Relaxed structures: Sc2AsO

In Sc2AsO, one As atom in 7 was replaced by Si, Ga or Ge. All runs used one cell of 28 atoms, in which the atoms and the lattice relaxed.

Si substituting for As in Sc2AsO (R-3m), 1 in 7, relaxed in r2SCAN:
{"group": "R-3", "cell": {"a": 9.288, "c": 17.345}, "sites": [["As", "18f", 0.0492, 0.2396, 0.6668], ["O", "3b", 0, 0, 0.5], ["O", "18f", 0.051, 0.2412, 0.1673], ["Sc", "6c", 0, 0, 0.2383], ["Sc", "18f", 0.0462, 0.2323, 0.9041], ["Sc", "18f", 0.0507, 0.239, 0.429], ["Si", "3a", 0, 0, 0]]}

Si substituting for As in Sc2AsO (R-3m), 1 in 7, relaxed in PBEsol:
{"group": "R-3", "cell": {"a": 9.126, "c": 17.405}, "sites": [["As", "18f", 0.0509, 0.8084, 0.6666], ["O", "3b", 0, 0, 0.5], ["O", "18f", 0.0487, 0.8098, 0.1678], ["Sc", "6c", 0, 0, 0.2389], ["Sc", "18f", 0.0463, 0.8126, 0.9013], ["Sc", "18f", 0.0522, 0.8137, 0.4299], ["Si", "3a", 0, 0, 0]]}

Si substituting for As in Sc2AsO (R-3m), 1 in 7, relaxed in HSE06:
{"group": "R-3", "cell": {"a": 9.282, "c": 17.294}, "sites": [["As", "18f", 0.0494, 0.2392, 0.6669], ["O", "3b", 0, 0, 0.5], ["O", "18f", 0.0531, 0.2439, 0.1675], ["Sc", "6c", 0, 0, 0.2383], ["Sc", "18f", 0.0456, 0.2313, 0.9047], ["Sc", "18f", 0.0513, 0.2396, 0.4287], ["Si", "3a", 0, 0, 0]]}

Ga substituting for As in Sc2AsO (R-3m), 1 in 7, relaxed in r2SCAN:
{"group": "R-3", "cell": {"a": 9.198, "c": 17.647}, "sites": [["As", "18f", 0.0558, 0.249, 0.6666], ["Ga", "3a", 0, 0, 0], ["O", "3b", 0, 0, 0.5], ["O", "18f", 0.0491, 0.2396, 0.1692], ["Sc", "6c", 0, 0, 0.2433], ["Sc", "18f", 0.0444, 0.234, 0.8977], ["Sc", "18f", 0.0567, 0.2384, 0.4277]]}

Ga substituting for As in Sc2AsO (R-3m), 1 in 7, relaxed in PBEsol:
{"group": "R-3", "cell": {"a": 8.945, "c": 18.05}, "sites": [["As", "18f", 0.0612, 0.2566, 0.6664], ["Ga", "3a", 0, 0, 0], ["O", "3b", 0, 0, 0.5], ["O", "18f", 0.0475, 0.2375, 0.1697], ["Sc", "6c", 0, 0, 0.2431], ["Sc", "18f", 0.0432, 0.236, 0.8927], ["Sc", "18f", 0.055, 0.2367, 0.4304]]}

Ga substituting for As in Sc2AsO (R-3m), 1 in 7, relaxed in HSE06:
{"group": "R-3", "cell": {"a": 9.162, "c": 17.706}, "sites": [["As", "18f", 0.0588, 0.253, 0.6666], ["Ga", "3a", 0, 0, 0], ["O", "3b", 0, 0, 0.5], ["O", "18f", 0.0489, 0.2385, 0.17], ["Sc", "6c", 0, 0, 0.2462], ["Sc", "18f", 0.043, 0.2335, 0.8958], ["Sc", "18f", 0.0601, 0.2381, 0.4269]]}

Ge substituting for As in Sc2AsO (R-3m), 1 in 7, relaxed in r2SCAN:
{"group": "R-3", "cell": {"a": 9.292, "c": 17.362}, "sites": [["As", "18f", 0.0493, 0.8091, 0.6667], ["Ge", "3a", 0, 0, 0], ["O", "3b", 0, 0, 0.5], ["O", "18f", 0.0497, 0.8107, 0.1675], ["Sc", "6c", 0, 0, 0.239], ["Sc", "18f", 0.0462, 0.8116, 0.9033], ["Sc", "18f", 0.0503, 0.8123, 0.4289]]}

Ge substituting for As in Sc2AsO (R-3m), 1 in 7, relaxed in PBEsol:
{"group": "R-3", "cell": {"a": 9.129, "c": 17.434}, "sites": [["As", "18f", 0.0511, 0.8081, 0.6667], ["Ge", "3a", 0, 0, 0], ["O", "3b", 0, 0, 0.5], ["O", "18f", 0.0484, 0.8101, 0.1679], ["Sc", "6c", 0, 0, 0.2394], ["Sc", "18f", 0.046, 0.8107, 0.9004], ["Sc", "18f", 0.052, 0.8142, 0.4298]]}

Ge substituting for As in Sc2AsO (R-3m), 1 in 7, relaxed in r2SCAN+D3(BJ):
{"group": "R-3", "cell": {"a": 9.238, "c": 17.273}, "sites": [["As", "18f", 0.0494, 0.2403, 0.6667], ["Ge", "3a", 0, 0, 0], ["O", "3b", 0, 0, 0.5], ["O", "18f", 0.0493, 0.2392, 0.1675], ["Sc", "6c", 0, 0, 0.2388], ["Sc", "18f", 0.0464, 0.2348, 0.9031], ["Sc", "18f", 0.0504, 0.2382, 0.429]]}

Ge substituting for As in Sc2AsO (R-3m), 1 in 7, relaxed in HSE06:
{"group": "R-3", "cell": {"a": 9.282, "c": 17.331}, "sites": [["As", "18f", 0.0497, 0.809, 0.6669], ["Ge", "3a", 0, 0, 0], ["O", "3b", 0, 0, 0.5], ["O", "18f", 0.0502, 0.8118, 0.1677], ["Sc", "6c", 0, 0, 0.2398], ["Sc", "18f", 0.0455, 0.8115, 0.9035], ["Sc", "18f", 0.0509, 0.8134, 0.4286]]}
